Relaxed crystal structures

TmPt3 (Pm-3m), relaxed in r2SCAN:
{"group": "Pm-3m", "cell": {"a": 4.056}, "sites": [["Tm", "1a", 0, 0, 0], ["Pt", "3c", 0, 0.5, 0.5]]}

NdPt3 (Pm-3m), relaxed in PBEsol:
{"group": "Pm-3m", "cell": {"a": 4.137}, "sites": [["Nd", "1a", 0, 0, 0], ["Pt", "3c", 0, 0.5, 0.5]]}
